Relaxed structures from a DFT study of the aqueous equilibrium [AsCl(OH)2] ⇌ [AsOCl(OH)]⁻ + H⁺

They can include metastable forms and fragments. Learned potentials proposed many of the starting structures.

A dissolved species (1 As, 1 Cl, 2 H and 2 O atoms, singlet), relaxed in B3LYP-D4 in a continuum of water:
6
pbc="F F F"
As 0.106 -0.029 0.926
Cl 0.436 -2.179 0.148
O 1.422 0.771 0.021
O -1.178 0.43 -0.252
H 1.271 0.811 -0.941
H -2.057 0.197 0.098

A dissolved species (1 As, 1 Cl, 2 H and 2 O atoms, singlet), relaxed in B3LYP-D4 in a continuum of water:
6
pbc="F F F"
As 0.69 -0.018 -0.861
Cl -0.573 1.906 -1.007
O -0.669 -1.169 -0.644
O 1.224 0.188 0.839
H 0.507 0.126 1.497
H -1.179 -1.034 0.176

A dissolved species (1 As, 1 Cl, 2 H and 2 O atoms, singlet), relaxed in B3LYP-D4 in a continuum of water:
6
pbc="F F F"
As 0.606 -0.148 0.381
Cl 0.748 -1.284 -1.633
O -1.093 -0.568 0.773
O 0.048 1.428 -0.272
H 0.814 1.973 -0.524
H -1.122 -1.401 1.276

A dissolved species (1 As, 1 Cl, 2 H and 2 O atoms, singlet), relaxed in B3LYP-D4 in a continuum of water:
6
pbc="F F F"
As 0.779 -0.29 0.427
Cl 0.927 -0.966 -1.778
O -0.712 -1.169 0.868
O -0.062 1.275 0.124
H 0.586 1.974 -0.078
H -1.517 -0.825 0.437

A dissolved species with 12 outer waters (1 As, 1 Cl, 26 H and 14 O atoms, singlet), relaxed in B3LYP-D4 in a continuum of water:
42
pbc="F F F"
As -0.664 2.267 -1.706
Cl -1.191 3.803 -0.046
O -2.226 1.427 -1.782
O 0.253 1.162 -0.635
H -0.197 0.818 0.203
H -2.584 1.061 -0.9
O -4.442 -1.869 0.041
H -4.342 -2.488 0.781
H -4.011 -2.317 -0.731
O 2.946 1.272 -0.088
H 3.002 0.659 0.681
H 1.996 1.239 -0.346
O 2.821 -0.428 2.124
H 2.274 0.169 2.688
H 3.599 -0.661 2.652
O 0.88 -1.321 -1.679
H 0.644 -0.422 -1.353
H 1.819 -1.215 -1.954
O 1.081 1.382 3.242
H 1.342 2.192 2.731
H 0.975 1.659 4.164
O -1.555 -1.089 -3.085
H -0.661 -1.255 -2.713
H -1.824 -0.234 -2.691
O 0.87 -2.115 1.028
H 0.924 -1.952 0.058
H 1.65 -1.65 1.402
O 3.54 -0.573 -2.123
H 3.458 0.097 -1.404
H 4.214 -1.196 -1.809
O 1.864 3.383 1.557
H 1.057 3.619 1.068
H 2.349 2.782 0.951
O -3.214 -3.009 -2.11
H -3.838 -3.231 -2.817
H -2.618 -2.314 -2.496
O -3.165 0.515 0.475
H -2.343 0.322 0.98
H -3.61 -0.358 0.342
O -0.685 0.09 1.579
H -0.165 0.556 2.275
H -0.225 -0.777 1.446

A dissolved species (1 As, 1 Cl, 1 H and 2 O atoms, charge -1, singlet), relaxed in B3LYP-D4 in a continuum of water:
5
pbc="F F F"
As -0.44 -0.576 0.458
Cl -1.437 1.672 0.265
O 0.524 -0.393 1.814
O 0.869 -0.297 -0.825
H 0.484 -0.406 -1.712

A dissolved species (1 As, 1 Cl, 1 H and 2 O atoms, charge -1, singlet), relaxed in B3LYP-D4 in a continuum of water:
5
pbc="F F F"
As 0.328 -0.882 0.176
Cl 2.145 0.748 -0.164
O -0.318 -0.956 -1.37
O -0.823 0.298 1.013
H -1.331 0.792 0.345

A dissolved species with 12 outer waters (1 As, 1 Cl, 25 H and 14 O atoms, charge -1, singlet), relaxed in B3LYP-D4 in a continuum of water:
41
pbc="F F F"
As 0.318 -2.997 0.469
Cl 2.733 -2.541 0.453
O -0.128 -2.105 -0.908
O -0.097 -1.875 1.824
H -0.075 -0.91 1.582
O 1.137 -0.915 -3.024
H 0.783 -1.358 -2.215
H 1.54 -0.075 -2.705
O -3.847 -0.598 0.307
H -3.026 -0.268 -0.145
H -4.497 0.113 0.204
O 2.623 0.685 0.444
H 3.22 1.104 1.119
H 2.777 -0.28 0.489
O 2.276 1.476 -2.14
H 1.598 2.169 -2.125
H 2.437 1.258 -1.189
O -4.434 -2.818 -1.179
H -4.273 -2.029 -0.602
H -4.475 -3.571 -0.569
O 4.139 1.965 2.289
H 4.639 1.367 2.864
H 3.503 2.432 2.89
O -1.534 0.139 -0.9
H -1.629 0.271 -1.866
H -1.01 -0.713 -0.846
O 0.033 0.818 1.237
H -0.516 0.819 0.42
H 0.974 0.831 0.926
O -0.211 2.806 3.065
H -0.767 2.465 3.782
H -0.178 2.075 2.393
O -2.084 -2.854 -2.691
H -2.918 -2.872 -2.168
H -1.376 -2.685 -2.023
O -1.507 -0.303 -3.742
H -1.858 -1.184 -3.476
H -0.536 -0.422 -3.618
O 2.353 3.256 3.898
H 1.416 3.108 3.605
H 2.476 4.217 3.872
